Relaxed structures: Fm-3m Al(110) on Pnma LaYO3(001)

9 cells of Al(110) on 2 of LaYO3(001), with [1-1-4] along [010]; the film is strained by +1.8% and +0.6% in the plane and −0.6% along its normal. The learned potential PET-MAD placed the film on the substrate, for up to three pairs of terminations. DFT then relaxed up to 6 Å on each side of the interface, with the rest of the substrate held and the rest of the film rigid, and the same atoms of each slab alone.

The interface (Al81La28O84Y28), relaxed in r2SCAN+rVV10:
221
Lattice="0 8.4871 0 -12.1492 0 0 0 0 46.08" pbc="T T F"
O -9.889 0.183 6.92
O -3.814 0.183 6.92
O -9.886 4.059 6.924
O -3.811 4.059 6.924
O -11.598 6.366 7.332
O -5.524 6.366 7.332
La -9.209 6.367 7.447
La -3.135 6.367 7.447
La -8.892 2.121 7.627
La -2.817 2.121 7.627
Y -11.924 4.265 7.783
Y -5.849 4.265 7.783
Y -11.925 8.466 7.783
Y -5.851 8.466 7.783
O -6.495 2.121 7.924
O -0.42 2.121 7.924
O -7.84 4.893 8.82
O -1.766 4.893 8.82
O -7.844 7.842 8.814
O -1.77 7.842 8.814
O -11.135 4.527 9.74
O -5.06 4.527 9.74
O -11.139 8.207 9.74
O -5.064 8.207 9.74
O -9.428 2.122 9.866
O -3.353 2.122 9.866
La -6.401 6.364 10.502
La -0.327 6.364 10.502
Y -9.078 4.263 10.598
Y -3.003 4.263 10.598
Y -9.079 8.466 10.598
Y -3.004 8.466 10.598
La -11.786 2.122 10.777
La -5.711 2.122 10.777
O -8.758 6.366 11.382
O -2.684 6.366 11.382
O -7.253 0.587 11.756
O -1.178 0.587 11.756
O -7.253 3.657 11.756
O -1.178 3.657 11.756
O -10.29 0.587 12.437
O -4.215 0.587 12.437
O -10.29 3.657 12.437
O -4.215 3.657 12.437
O -11.785 6.365 12.8
O -5.711 6.365 12.8
La -8.81 2.122 13.47
La -2.735 2.122 13.47
Y -6.075 0 13.563
Y 0 0 13.563
Y -6.075 4.244 13.563
Y 0 4.244 13.563
La -9.414 6.365 13.656
La -3.339 6.365 13.656
O -6.438 2.122 14.327
O -0.364 2.122 14.327
O -7.934 4.83 14.689
O -1.859 4.83 14.689
O -7.934 7.901 14.689
O -1.859 7.901 14.689
O -10.971 4.83 15.371
O -4.896 4.83 15.371
O -10.971 7.901 15.371
O -4.896 7.901 15.371
O -9.476 2.122 15.733
O -3.401 2.122 15.733
La -6.377 6.365 16.404
La -0.302 6.365 16.404
Y -9.112 0 16.497
Y -3.037 0 16.497
Y -9.112 4.244 16.497
Y -3.037 4.244 16.497
La -11.847 2.122 16.59
La -5.772 2.122 16.59
O -8.748 6.365 17.261
O -2.674 6.365 17.261
O -7.253 0.587 17.623
O -1.178 0.587 17.623
O -7.253 3.657 17.623
O -1.178 3.657 17.623
O -10.29 0.587 18.305
O -4.215 0.587 18.305
O -10.29 3.657 18.305
O -4.215 3.657 18.305
O -11.785 6.365 18.667
O -5.711 6.365 18.667
La -8.81 2.122 19.338
La -2.735 2.122 19.338
Y -6.075 0 19.431
Y 0 0 19.431
Y -6.075 4.244 19.431
Y 0 4.244 19.431
La -9.414 6.365 19.524
La -3.339 6.365 19.524
O -6.438 2.122 20.195
O -0.364 2.122 20.195
O -7.934 4.83 20.557
O -1.859 4.83 20.557
O -7.934 7.901 20.557
O -1.859 7.901 20.557
O -10.884 4.855 21.163
O -10.867 7.851 21.157
O -4.901 4.815 21.251
O -4.909 7.961 21.279
O -9.447 2.116 21.659
O -3.365 2.126 21.662
La -0.33 6.361 22.233
Y -9.118 4.243 22.32
La -6.335 6.373 22.274
Y -9.111 8.459 22.347
Y -2.999 0.028 22.369
Y -3.047 4.243 22.408
La -11.885 2.144 22.494
La -5.761 2.124 22.492
O -8.706 6.349 23.133
O -2.775 6.374 23.1
O -0.924 0.187 23.165
O -0.973 4.057 23.157
O -7.206 0.575 23.623
O -7.256 3.65 23.59
O -10.245 0.617 24.148
O -4.357 3.533 24.186
O -10.298 3.752 24.202
O -4.114 0.436 24.349
O -5.628 6.337 24.538
O -11.806 6.366 24.602
Y -12.116 0.049 25.146
La -8.776 2.136 25.091
O -0.678 2.143 25.121
Y -0.167 4.242 25.174
La -9.468 6.126 25.31
La -3.218 6.622 25.327
Y -6.108 4.313 25.372
Y -6.087 8.39 25.407
La -2.938 2.137 25.588
O -6.423 2.083 26.132
O -8.271 4.287 26.242
O -2.196 4.631 26.162
O -7.871 7.512 26.316
O -1.817 8.28 26.305
Al -6.43 2.164 27.947
Al -8.859 3.716 27.872
Al -1.352 0.071 28.022
Al -2.223 4.794 27.964
Al -5.104 6.048 28.115
Al -7.871 7.193 28.066
Al -10.682 7.96 28.095
Al -11.586 4.085 28.221
Al -3.974 0.961 28.292
Al -8.602 1.062 29.278
Al -1.81 2.512 29.336
Al -4.425 3.568 29.305
Al -9.77 5.677 29.445
Al -0.418 6.384 29.444
Al -11.313 1.718 29.46
Al -7.041 4.644 29.501
Al -3.097 7.191 29.523
Al -5.978 8.36 29.555
Al -9.215 3.214 30.844
Al -1.127 0.28 30.899
Al -3.82 1.231 30.919
Al -6.516 2.248 30.881
Al -11.898 4.075 30.891
Al -2.422 4.932 30.881
Al -5.122 5.965 30.886
Al -7.872 6.976 30.919
Al -10.577 7.899 30.877
Al -8.55 0.821 32.226
Al -1.768 2.646 32.239
Al -4.483 3.611 32.226
Al -0.418 6.437 32.248
Al -11.236 1.739 32.255
Al -7.19 4.579 32.26
Al -9.891 5.516 32.253
Al -3.13 7.366 32.267
Al -5.846 8.333 32.282
Al -1.111 0.317 33.672
Al -3.811 1.26 33.672
Al -6.511 2.203 33.672
Al -9.211 3.146 33.672
Al -11.911 4.089 33.672
Al -2.461 5.032 33.672
Al -5.161 5.975 33.672
Al -7.861 6.918 33.672
Al -10.561 7.861 33.672
Al -8.534 0.786 35.097
Al -11.234 1.729 35.097
Al -1.784 2.672 35.097
Al -4.484 3.615 35.097
Al -7.184 4.558 35.097
Al -9.884 5.501 35.097
Al -0.434 6.444 35.097
Al -3.134 7.387 35.097
Al -5.834 8.33 35.097
Al -1.108 0.315 36.453
Al -3.808 1.258 36.453
Al -6.508 2.201 36.453
Al -9.207 3.144 36.453
Al -11.907 4.087 36.453
Al -2.458 5.03 36.453
Al -5.158 5.973 36.453
Al -7.857 6.917 36.453
Al -10.557 7.859 36.453
Al -8.53 0.786 37.918
Al -11.23 1.729 37.918
Al -1.781 2.672 37.918
Al -4.481 3.615 37.918
Al -7.181 4.558 37.918
Al -9.88 5.501 37.918
Al -0.431 6.444 37.918
Al -3.131 7.387 37.918
Al -5.831 8.33 37.918
Al -1.106 0.313 39.208
Al -3.806 1.256 39.208
Al -6.505 2.199 39.208
Al -9.205 3.142 39.208
Al -11.905 4.085 39.208
Al -2.456 5.028 39.208
Al -5.155 5.971 39.208
Al -7.855 6.914 39.208
Al -10.555 7.857 39.208

The strained slab of Fm-3m Al(110) alone (Al81), relaxed in r2SCAN+rVV10:
81
Lattice="0 8.4871 0 -12.1492 0 0 0 0 25.6" pbc="T T F"
Al -1.098 0.325 7.199
Al -3.798 1.268 7.199
Al -6.497 2.211 7.199
Al -9.197 3.154 7.199
Al -11.897 4.097 7.199
Al -2.448 5.04 7.199
Al -5.148 5.983 7.199
Al -7.847 6.926 7.199
Al -10.547 7.869 7.199
Al -8.523 0.797 8.546
Al -11.222 1.74 8.546
Al -1.773 2.683 8.546
Al -4.473 3.626 8.546
Al -7.173 4.569 8.546
Al -9.872 5.512 8.546
Al -0.423 6.455 8.546
Al -3.123 7.398 8.546
Al -5.823 8.341 8.546
Al -1.099 0.325 9.987
Al -3.798 1.268 9.987
Al -6.498 2.211 9.987
Al -9.198 3.154 9.987
Al -11.898 4.098 9.987
Al -2.448 5.04 9.987
Al -5.148 5.984 9.987
Al -7.848 6.926 9.987
Al -10.548 7.87 9.987
Al -8.523 0.797 11.356
Al -11.223 1.74 11.356
Al -1.774 2.683 11.356
Al -4.474 3.626 11.356
Al -7.173 4.569 11.356
Al -9.873 5.512 11.356
Al -0.424 6.455 11.356
Al -3.124 7.398 11.356
Al -5.824 8.341 11.356
Al -1.1 0.326 12.795
Al -3.8 1.269 12.795
Al -6.5 2.212 12.795
Al -9.199 3.155 12.795
Al -11.899 4.098 12.795
Al -2.45 5.041 12.795
Al -5.15 5.984 12.795
Al -7.849 6.927 12.795
Al -10.549 7.87 12.795
Al -8.522 0.796 14.219
Al -11.222 1.739 14.219
Al -1.773 2.682 14.219
Al -4.473 3.625 14.219
Al -7.172 4.568 14.219
Al -9.872 5.511 14.219
Al -0.423 6.454 14.219
Al -3.123 7.397 14.219
Al -5.823 8.34 14.219
Al -1.097 0.325 15.576
Al -3.796 1.268 15.576
Al -6.496 2.211 15.576
Al -9.196 3.154 15.576
Al -11.896 4.097 15.576
Al -2.446 5.04 15.576
Al -5.146 5.983 15.576
Al -7.846 6.926 15.576
Al -10.546 7.869 15.576
Al -8.519 0.795 17.041
Al -11.219 1.738 17.041
Al -1.77 2.681 17.041
Al -4.469 3.624 17.041
Al -7.169 4.567 17.041
Al -9.869 5.511 17.041
Al -0.42 6.454 17.041
Al -3.119 7.396 17.041
Al -5.819 8.339 17.041
Al -1.094 0.322 18.331
Al -3.794 1.265 18.331
Al -6.494 2.208 18.331
Al -9.194 3.151 18.331
Al -11.894 4.094 18.331
Al -2.444 5.037 18.331
Al -5.144 5.98 18.331
Al -7.844 6.923 18.331
Al -10.544 7.866 18.331
